Relaxed structures from a DFT study of these cases:
- MoCl5 adsorbed on a full inhibitor layer of bis(dimethylamino)dimethylsilane (bound by SiMe2(NMe2)2 → SiC4H12N* + C2H6N*; 1.1 per nm²), less one molecule per cell, on bare TiN(100)
- the reaction MoCl5 → MoCl4* + Cl* at a full inhibitor layer of bis(dimethylamino)dimethylsilane (bound by SiMe2(NMe2)2 → SiC4H12N* + C2H6N*; 1.1 per nm²), less one molecule per cell, on bare TiN(100)
- MoCl5 adsorbed on a full inhibitor layer of bis(dimethylamino)dimethylsilane (bound by SiMe2(NMe2)2 → SiC4H12N* + C2H6N*; 1.1 per nm²) on bare TiN(100)
- the reaction MoCl5 → MoCl4* + Cl* at a full inhibitor layer of bis(dimethylamino)dimethylsilane (bound by SiMe2(NMe2)2 → SiC4H12N* + C2H6N*; 1.1 per nm²) on bare TiN(100)

They can include metastable forms and reference structures, such as a clean host or a free molecule. Learned potentials proposed many of the starting structures, and made any amorphous part.

A slab (C6Cl5H18MoN82SiTi80, net moment 3.7 μB), relaxed in r2SCAN+rVV10 with the first 80 atoms held:
193
Lattice="13.3585 0 0 0 13.3585 0 0 0 25" pbc="T T F"
N 0 0 6
N 6.679 0 6
Ti 4.676 0.668 6
Ti 11.355 0.668 6
N 2.672 1.336 6
N 9.351 1.336 6
Ti 0.668 2.004 6
Ti 7.347 2.004 6
N 5.343 2.672 6
N 12.023 2.672 6
Ti 3.34 3.34 6
Ti 10.019 3.34 6
N 1.336 4.008 6
N 8.015 4.008 6
Ti 6.011 4.676 6
Ti 12.691 4.676 6
N 4.008 5.343 6
N 10.687 5.343 6
Ti 2.004 6.011 6
Ti 8.683 6.011 6
N 0 6.679 6
N 6.679 6.679 6
Ti 4.676 7.347 6
Ti 11.355 7.347 6
N 2.672 8.015 6
N 9.351 8.015 6
Ti 0.668 8.683 6
Ti 7.347 8.683 6
N 5.343 9.351 6
N 12.023 9.351 6
Ti 3.34 10.019 6
Ti 10.019 10.019 6
N 1.336 10.687 6
N 8.015 10.687 6
Ti 6.011 11.355 6
Ti 12.691 11.355 6
N 4.008 12.023 6
N 10.687 12.023 6
Ti 2.004 12.691 6
Ti 8.683 12.691 6
Ti 0 0 8.112
Ti 6.679 0 8.112
N 4.676 0.668 8.112
N 11.355 0.668 8.112
Ti 2.672 1.336 8.112
Ti 9.351 1.336 8.112
N 0.668 2.004 8.112
N 7.347 2.004 8.112
Ti 5.343 2.672 8.112
Ti 12.023 2.672 8.112
N 3.34 3.34 8.112
N 10.019 3.34 8.112
Ti 1.336 4.008 8.112
Ti 8.015 4.008 8.112
N 6.011 4.676 8.112
N 12.691 4.676 8.112
Ti 4.008 5.343 8.112
Ti 10.687 5.343 8.112
N 2.004 6.011 8.112
N 8.683 6.011 8.112
Ti 0 6.679 8.112
Ti 6.679 6.679 8.112
N 4.676 7.347 8.112
N 11.355 7.347 8.112
Ti 2.672 8.015 8.112
Ti 9.351 8.015 8.112
N 0.668 8.683 8.112
N 7.347 8.683 8.112
Ti 5.343 9.351 8.112
Ti 12.023 9.351 8.112
N 3.34 10.019 8.112
N 10.019 10.019 8.112
Ti 1.336 10.687 8.112
Ti 8.015 10.687 8.112
N 6.011 11.355 8.112
N 12.691 11.355 8.112
Ti 4.008 12.023 8.112
Ti 10.687 12.023 8.112
N 2.004 12.691 8.112
N 8.683 12.691 8.112
Ti 11.362 0.662 10.201
N 9.355 1.338 10.233
Ti 0.669 2.001 10.212
Ti 7.331 1.994 10.224
N 5.339 2.667 10.249
Ti 3.338 3.312 10.235
Ti 10.034 3.339 10.216
N 1.335 4.009 10.242
N 8.016 4.008 10.236
Ti 5.997 4.666 10.234
Ti 12.682 4.664 10.224
N 4.003 5.349 10.244
N 10.687 5.344 10.239
Ti 2.003 6.015 10.222
Ti 8.687 6.016 10.217
N 0.003 6.682 10.242
N 6.677 6.678 10.239
Ti 11.361 7.342 10.222
Ti 4.681 7.381 10.211
N 2.669 8.02 10.244
N 9.346 8.019 10.241
Ti 0.674 8.706 10.233
Ti 7.315 8.696 10.22
N 12.024 9.35 10.239
Ti 3.362 10.021 10.246
Ti 10.027 10.025 10.223
N 8.019 10.685 10.238
Ti 6.005 11.347 10.238
Ti 12.691 11.357 10.203
N 10.688 12.021 10.248
Ti 2.01 12.69 10.229
Ti 8.68 12.692 10.225
N 0.001 13.357 10.215
N 6.681 13.351 10.235
Ti 4.684 0.668 10.275
N 2.675 1.329 10.272
N 12.022 2.67 10.252
N 5.343 9.355 10.259
N 1.342 10.69 10.267
N 4.011 12.027 10.258
Ti 9.386 1.356 12.224
Ti 1.328 4.025 12.238
Ti 8.026 4.014 12.22
Ti 10.687 5.334 12.236
Ti 3.986 5.351 12.231
Ti 0 6.682 12.235
Ti 6.677 6.662 12.228
Ti 2.669 8.031 12.243
Ti 9.359 8.004 12.227
Ti 12.022 9.357 12.237
Ti 8.028 10.669 12.229
Ti 13.341 13.343 12.247
N 11.343 0.667 12.264
N 0.644 2.019 12.279
N 7.359 2.018 12.34
Ti 5.351 2.754 12.264
N 4.666 7.324 12.325
N 12.681 11.346 12.267
N 6.025 11.352 12.333
Ti 3.985 11.947 12.269
N 2.007 12.696 12.315
Ti 6.815 13.348 12.308
Ti 2.555 1.362 12.366
Ti 12.034 2.659 12.36
N 3.328 3.349 12.383
N 10.011 3.347 12.356
N 6.01 4.683 12.4
N 12.689 4.684 12.372
N 1.998 6.02 12.382
N 8.687 6.012 12.383
N 11.354 7.345 12.377
N 0.659 8.682 12.378
N 7.355 8.676 12.359
N 3.341 10.021 12.37
N 10.019 10.003 12.364
Ti 1.294 10.71 12.373
Ti 10.682 12.026 12.35
N 8.713 12.687 12.352
Ti 5.37 9.318 12.579
N 4.706 0.658 12.717
Si 5.088 0.529 14.45
N 5.306 9.12 14.525
N 6.827 0.039 14.568
H 3.203 9.155 14.689
H 7.647 1.993 14.779
H 5.68 2.959 14.752
H 6.456 11.312 14.771
H 4.394 11.508 14.782
H 8.818 0.657 14.904
Cl 1.871 1.373 14.895
Cl 11.961 2.241 14.862
H 7.378 9.075 14.913
Cl 0.954 11.141 14.881
H 8.169 11.81 14.889
Cl 10.967 12.153 14.858
Mo 13.135 0.03 15.086
C 7.135 12.072 15.143
C 7.8 0.985 15.15
C 5.021 2.225 15.241
H 3.973 7.626 15.216
C 4.077 8.726 15.185
H 4.014 2.636 15.265
C 6.436 8.739 15.347
C 4.185 12.479 15.257
H 3.111 12.613 15.312
H 6.497 7.641 15.469
H 7.729 0.992 16.244
H 4.048 9.078 16.225
H 7.073 12.098 16.238
H 5.385 2.162 16.271
H 4.557 12.365 16.281
H 6.353 9.16 16.359
Cl 13.158 13.357 17.457

A slab (C6H18N82SiTi80), relaxed in r2SCAN+rVV10 with the first 80 atoms held:
187
Lattice="13.3585 0 0 0 13.3585 0 0 0 25" pbc="T T F"
N 0 0 6
N 6.679 0 6
Ti 4.676 0.668 6
Ti 11.355 0.668 6
N 2.672 1.336 6
N 9.351 1.336 6
Ti 0.668 2.004 6
Ti 7.347 2.004 6
N 5.343 2.672 6
N 12.023 2.672 6
Ti 3.34 3.34 6
Ti 10.019 3.34 6
N 1.336 4.008 6
N 8.015 4.008 6
Ti 6.011 4.676 6
Ti 12.691 4.676 6
N 4.008 5.343 6
N 10.687 5.343 6
Ti 2.004 6.011 6
Ti 8.683 6.011 6
N 0 6.679 6
N 6.679 6.679 6
Ti 4.676 7.347 6
Ti 11.355 7.347 6
N 2.672 8.015 6
N 9.351 8.015 6
Ti 0.668 8.683 6
Ti 7.347 8.683 6
N 5.343 9.351 6
N 12.023 9.351 6
Ti 3.34 10.019 6
Ti 10.019 10.019 6
N 1.336 10.687 6
N 8.015 10.687 6
Ti 6.011 11.355 6
Ti 12.691 11.355 6
N 4.008 12.023 6
N 10.687 12.023 6
Ti 2.004 12.691 6
Ti 8.683 12.691 6
Ti 0 0 8.112
Ti 6.679 0 8.112
N 4.676 0.668 8.112
N 11.355 0.668 8.112
Ti 2.672 1.336 8.112
Ti 9.351 1.336 8.112
N 0.668 2.004 8.112
N 7.347 2.004 8.112
Ti 5.343 2.672 8.112
Ti 12.023 2.672 8.112
N 3.34 3.34 8.112
N 10.019 3.34 8.112
Ti 1.336 4.008 8.112
Ti 8.015 4.008 8.112
N 6.011 4.676 8.112
N 12.691 4.676 8.112
Ti 4.008 5.343 8.112
Ti 10.687 5.343 8.112
N 2.004 6.011 8.112
N 8.683 6.011 8.112
Ti 0 6.679 8.112
Ti 6.679 6.679 8.112
N 4.676 7.347 8.112
N 11.355 7.347 8.112
Ti 2.672 8.015 8.112
Ti 9.351 8.015 8.112
N 0.668 8.683 8.112
N 7.347 8.683 8.112
Ti 5.343 9.351 8.112
Ti 12.023 9.351 8.112
N 3.34 10.019 8.112
N 10.019 10.019 8.112
Ti 1.336 10.687 8.112
Ti 8.015 10.687 8.112
N 6.011 11.355 8.112
N 12.691 11.355 8.112
Ti 4.008 12.023 8.112
Ti 10.687 12.023 8.112
N 2.004 12.691 8.112
N 8.683 12.691 8.112
Ti 4.692 0.663 10.226
Ti 11.356 0.667 10.211
N 2.677 1.331 10.241
N 9.355 1.339 10.234
Ti 0.669 2.002 10.223
Ti 7.339 1.991 10.235
N 5.343 2.669 10.237
N 12.022 2.673 10.238
Ti 3.342 3.328 10.223
Ti 10.019 3.343 10.213
N 1.334 4.009 10.237
N 8.016 4.01 10.236
Ti 6.006 4.671 10.228
Ti 12.687 4.681 10.217
N 10.687 5.346 10.237
N 4.007 5.351 10.238
Ti 2.005 6.011 10.217
Ti 8.688 6.02 10.216
N 0.003 6.68 10.239
N 6.679 6.68 10.238
Ti 11.359 7.346 10.22
Ti 4.683 7.373 10.209
N 2.67 8.015 10.236
N 9.343 8.02 10.241
Ti 0.664 8.684 10.22
Ti 7.311 8.696 10.22
N 12.022 9.352 10.236
Ti 3.373 10.011 10.229
Ti 10.021 10.014 10.217
N 1.341 10.684 10.238
N 8.015 10.686 10.239
Ti 6.002 11.352 10.24
Ti 12.688 11.355 10.211
N 4.008 12.024 10.239
N 10.682 12.023 10.238
Ti 2.009 12.691 10.229
Ti 8.664 12.699 10.235
N 6.677 13.353 10.243
N 13.357 13.356 10.237
N 5.344 9.353 10.262
Ti 2.58 1.367 12.23
Ti 9.375 1.358 12.225
Ti 12.034 2.673 12.23
Ti 5.361 2.768 12.235
Ti 1.334 4.023 12.227
Ti 8.032 4.014 12.224
Ti 3.986 5.349 12.224
Ti 10.685 5.342 12.229
Ti 0.003 6.679 12.233
Ti 6.678 6.665 12.228
Ti 2.671 8.02 12.23
Ti 9.355 8.012 12.227
Ti 12.022 9.355 12.229
Ti 1.31 10.687 12.222
Ti 8.018 10.67 12.226
Ti 3.97 11.933 12.238
Ti 10.678 12.025 12.23
Ti 13.345 13.344 12.229
N 4.667 7.324 12.327
Ti 6.808 13.342 12.315
N 11.359 0.67 12.384
N 0.662 2.007 12.4
N 7.353 2.017 12.371
N 3.333 3.343 12.385
N 10.026 3.345 12.389
N 6.011 4.684 12.403
N 12.69 4.682 12.387
N 2 6.017 12.388
N 8.689 6.014 12.387
N 11.354 7.348 12.385
N 0.662 8.684 12.387
N 7.355 8.676 12.364
N 3.328 10.016 12.371
N 10.02 10.012 12.388
N 6.013 11.358 12.35
N 12.685 11.352 12.387
N 1.996 12.691 12.387
N 8.71 12.687 12.4
Ti 5.357 9.327 12.537
N 4.657 0.677 12.685
Si 4.911 0.541 14.394
N 5.269 9.149 14.527
N 6.618 0.051 14.648
H 3.173 9.099 14.678
H 3.937 11.579 14.759
H 7.378 2.018 14.861
H 5.196 3.019 14.874
H 7.336 9.14 14.915
H 6.197 11.336 14.855
H 7.903 11.796 15.045
H 8.564 0.723 15.07
H 3.98 7.572 15.13
H 2.777 12.866 15.135
H 3.578 2.449 15.244
C 4.061 8.678 15.161
C 3.832 12.588 15.185
C 7.527 1.022 15.27
C 4.634 2.169 15.283
H 6.52 7.625 15.326
C 6.406 8.729 15.311
C 6.867 12.094 15.255
H 4.018 8.965 16.224
H 4.111 12.483 16.239
H 4.926 2.079 16.334
H 6.752 12.135 16.347
H 7.392 1.05 16.359
H 6.31 9.043 16.363

A slab (C6Cl5H18MoN82SiTi80, net moment 1 μB), relaxed in r2SCAN+rVV10 with the first 80 atoms held:
193
Lattice="13.3585 0 0 0 13.3585 0 0 0 25" pbc="T T F"
N 0 0 6
N 6.679 0 6
Ti 4.676 0.668 6
Ti 11.355 0.668 6
N 2.672 1.336 6
N 9.351 1.336 6
Ti 0.668 2.004 6
Ti 7.347 2.004 6
N 5.343 2.672 6
N 12.023 2.672 6
Ti 3.34 3.34 6
Ti 10.019 3.34 6
N 1.336 4.008 6
N 8.015 4.008 6
Ti 6.011 4.676 6
Ti 12.691 4.676 6
N 4.008 5.343 6
N 10.687 5.343 6
Ti 2.004 6.011 6
Ti 8.683 6.011 6
N 0 6.679 6
N 6.679 6.679 6
Ti 4.676 7.347 6
Ti 11.355 7.347 6
N 2.672 8.015 6
N 9.351 8.015 6
Ti 0.668 8.683 6
Ti 7.347 8.683 6
N 5.343 9.351 6
N 12.023 9.351 6
Ti 3.34 10.019 6
Ti 10.019 10.019 6
N 1.336 10.687 6
N 8.015 10.687 6
Ti 6.011 11.355 6
Ti 12.691 11.355 6
N 4.008 12.023 6
N 10.687 12.023 6
Ti 2.004 12.691 6
Ti 8.683 12.691 6
Ti 0 0 8.112
Ti 6.679 0 8.112
N 4.676 0.668 8.112
N 11.355 0.668 8.112
Ti 2.672 1.336 8.112
Ti 9.351 1.336 8.112
N 0.668 2.004 8.112
N 7.347 2.004 8.112
Ti 5.343 2.672 8.112
Ti 12.023 2.672 8.112
N 3.34 3.34 8.112
N 10.019 3.34 8.112
Ti 1.336 4.008 8.112
Ti 8.015 4.008 8.112
N 6.011 4.676 8.112
N 12.691 4.676 8.112
Ti 4.008 5.343 8.112
Ti 10.687 5.343 8.112
N 2.004 6.011 8.112
N 8.683 6.011 8.112
Ti 0 6.679 8.112
Ti 6.679 6.679 8.112
N 4.676 7.347 8.112
N 11.355 7.347 8.112
Ti 2.672 8.015 8.112
Ti 9.351 8.015 8.112
N 0.668 8.683 8.112
N 7.347 8.683 8.112
Ti 5.343 9.351 8.112
Ti 12.023 9.351 8.112
N 3.34 10.019 8.112
N 10.019 10.019 8.112
Ti 1.336 10.687 8.112
Ti 8.015 10.687 8.112
N 6.011 11.355 8.112
N 12.691 11.355 8.112
Ti 4.008 12.023 8.112
Ti 10.687 12.023 8.112
N 2.004 12.691 8.112
N 8.683 12.691 8.112
Ti 4.702 0.659 10.232
Ti 11.361 0.675 10.203
N 2.672 1.333 10.238
N 9.357 1.339 10.232
Ti 0.656 2.037 10.217
Ti 7.345 1.989 10.226
N 5.344 2.669 10.235
Ti 3.333 3.328 10.214
Ti 10.049 3.353 10.216
N 8.023 4.007 10.233
Ti 6.007 4.668 10.225
N 4.002 5.352 10.237
Ti 1.976 5.998 10.225
Ti 8.702 6.015 10.208
N 6.681 6.678 10.233
Ti 11.383 7.343 10.238
Ti 4.679 7.374 10.202
N 2.662 8.014 10.238
N 9.346 8.017 10.242
Ti 0.636 8.686 10.221
Ti 7.303 8.701 10.216
Ti 3.38 10.013 10.228
Ti 10.045 9.999 10.205
N 1.342 10.683 10.238
N 8.019 10.681 10.233
Ti 12.68 11.331 10.195
Ti 5.996 11.352 10.235
N 4.006 12.025 10.239
N 10.682 12.023 10.234
Ti 2.012 12.695 10.229
Ti 8.658 12.69 10.231
N 0.001 13.356 10.235
N 6.681 13.351 10.237
N 12.024 2.677 10.267
N 1.331 4.012 10.27
N 10.692 5.35 10.271
N 0.002 6.678 10.274
N 12.02 9.347 10.265
N 5.342 9.353 10.255
Ti 12.685 4.678 10.352
Ti 2.599 1.346 12.221
Ti 9.363 1.345 12.22
Ti 5.373 2.761 12.235
Ti 8.016 4.004 12.217
Ti 4.004 5.348 12.217
Ti 6.674 6.665 12.219
Ti 2.691 8.028 12.226
Ti 9.354 8.025 12.226
Ti 1.308 10.69 12.221
Ti 8.012 10.672 12.217
Ti 3.971 11.938 12.241
Ti 10.675 12.016 12.225
Ti 13.356 13.335 12.216
N 11.351 0.631 12.31
N 0.677 1.975 12.335
N 3.37 3.329 12.321
N 10.003 3.329 12.329
N 2.028 6.022 12.334
N 8.655 6.024 12.326
N 4.667 7.327 12.318
N 11.341 7.367 12.334
N 0.676 8.713 12.332
N 9.992 10.019 12.31
N 6.013 11.354 12.342
N 12.695 11.376 12.297
Ti 6.808 13.339 12.314
N 7.355 2.011 12.363
Ti 12.023 2.62 12.411
Ti 1.387 4.005 12.405
N 6.013 4.685 12.398
N 12.688 4.686 12.359
Ti 10.62 5.349 12.399
Ti 0.022 6.752 12.403
N 7.348 8.679 12.359
N 3.334 10.019 12.366
N 2 12.688 12.385
N 8.708 12.678 12.391
Ti 11.999 9.39 12.458
Ti 5.357 9.324 12.567
N 4.672 0.669 12.677
Si 4.972 0.598 14.398
Mo 12.692 4.586 14.392
N 5.264 9.124 14.522
N 6.661 0.037 14.62
H 5.434 3.079 14.735
H 3.16 9.07 14.669
H 7.519 1.969 14.842
Cl 11.861 9.723 14.782
H 6.151 11.341 14.843
H 3.866 11.718 14.827
Cl 11.9 2.353 14.878
Cl 1.575 3.824 14.885
Cl 10.445 5.39 14.867
Cl 0.161 6.805 14.86
H 7.335 9.138 14.92
H 8.646 0.614 15.027
H 7.88 11.725 15.012
C 7.627 0.963 15.237
C 4.834 2.281 15.195
H 3.799 2.624 15.2
H 3.975 7.56 15.157
C 4.05 8.663 15.161
C 6.86 12.069 15.231
C 3.831 12.737 15.238
H 2.794 13.077 15.197
C 6.404 8.755 15.337
H 6.509 7.657 15.422
H 5.176 2.222 16.233
H 4.001 8.978 16.213
H 7.507 0.988 16.326
H 6.763 12.123 16.322
H 4.113 12.636 16.291
H 6.303 9.138 16.362
